Relaxed crystal structures

AgTh2V3O12 (I41/amd), relaxed in r2SCAN:
{"group": "I4_1/amd", "origin": 2, "cell": {"a": 7.331, "c": 19.366}, "sites": [["Ag", "4a", 0, 0.75, 0.125], ["Th", "8e", 0, 0.25, 0.2015], ["V", "4b", 0, 0.25, 0.375], ["V", "8e", 0, 0.25, 0.0374], ["O", "16h", 0, 0.0716, 0.4318], ["O", "16h", 0, 0.0509, 0.7603], ["O", "16h", 0, 0.0778, 0.0966]]}

BaPb8V6O24 (P-3m1), relaxed in r2SCAN:
{"group": "P-3m1", "cell": {"a": 5.701, "c": 20.275}, "sites": [["Ba", "1a", 0, 0, 0], ["Pb", "2d", "1/3", "2/3", 0.6655], ["Pb", "2c", 0, 0, 0.2033], ["Pb", "2d", "1/3", "2/3", 0.8655], ["Pb", "2d", "1/3", "2/3", 0.4654], ["V", "2c", 0, 0, 0.4057], ["V", "2d", "1/3", "2/3", 0.0759], ["V", "2d", "1/3", "2/3", 0.2628], ["O", "2c", 0, 0, 0.3225], ["O", "2d", "1/3", "2/3", 0.992], ["O", "2d", "1/3", "2/3", 0.346], ["O", "6i", 0.8356, 0.1644, 0.4338], ["O", "6i", 0.1703, 0.8297, 0.105], ["O", "6i", 0.5019, 0.4981, 0.7651]]}

TlTm3V4O16 (P-4m2), relaxed in r2SCAN:
{"group": "P-4m2", "cell": {"a": 7.022, "c": 6.261}, "sites": [["Tl", "1a", 0, 0, 0], ["Tm", "1c", 0.5, 0.5, 0.5], ["Tm", "2g", 0, 0.5, 0.2522], ["V", "1d", 0, 0, 0.5], ["V", "1b", 0.5, 0.5, 0], ["V", "2g", 0, 0.5, 0.7508], ["O", "4j", 0.1922, 0, 0.6664], ["O", "4k", 0.3141, 0.5, 0.176], ["O", "4j", 0.3148, 0, 0.0707], ["O", "4k", 0.1864, 0.5, 0.5773]]}

Tm2BiAuV4O16 (P-4m2), relaxed in r2SCAN:
{"group": "P-4m2", "cell": {"a": 6.927, "c": 6.477}, "sites": [["Au", "1a", 0, 0, 0], ["Bi", "1c", 0.5, 0.5, 0.5], ["Tm", "2g", 0, 0.5, 0.2681], ["V", "1d", 0, 0, 0.5], ["V", "1b", 0.5, 0.5, 0], ["V", "2g", 0, 0.5, 0.7796], ["O", "4j", 0.2019, 0, 0.6479], ["O", "4k", 0.3098, 0.5, 0.1692], ["O", "4j", 0.3033, 0, 0.0472], ["O", "4k", 0.1819, 0.5, 0.6071]]}

InVO4 (P-1), no spin, relaxed in r2SCAN:
{"group": "P-1", "cell": {"a": 4.741, "b": 5.692, "c": 5.007, "alpha": 86.87, "beta": 91.94, "gamma": 85.45}, "sites": [["In", "2i", 0.4904, 0.6949, 0.2302], ["V", "2i", 0.039, 0.1855, 0.2613], ["O", "2i", 0.2041, 0.898, 0.4444], ["O", "2i", 0.7794, 0.8936, 0.0236], ["O", "2i", 0.2501, 0.3769, 0.4014], ["O", "2i", 0.7517, 0.3758, 0.117]]}

TlLu3V4O16 (P-4m2), relaxed in r2SCAN:
{"group": "P-4m2", "cell": {"a": 7.025, "c": 6.259}, "sites": [["Tl", "1a", 0, 0, 0], ["Lu", "1c", 0.5, 0.5, 0.5], ["Lu", "2g", 0, 0.5, 0.2521], ["V", "1d", 0, 0, 0.5], ["V", "1b", 0.5, 0.5, 0], ["V", "2g", 0, 0.5, 0.7511], ["O", "4j", 0.1922, 0, 0.6663], ["O", "4k", 0.3139, 0.5, 0.1756], ["O", "4j", 0.3146, 0, 0.0708], ["O", "4k", 0.1866, 0.5, 0.5778]]}
